Relaxed crystal structures

SiS (Pnma), no spin, relaxed in r2SCAN+rVV10:
{"group": "Pnma", "cell": {"a": 10.078, "b": 3.294, "c": 4.639}, "sites": [["Si", "4c", 0.1196, 0.25, 0.0706], ["S", "4c", 0.8439, 0.25, 0.6034]]}
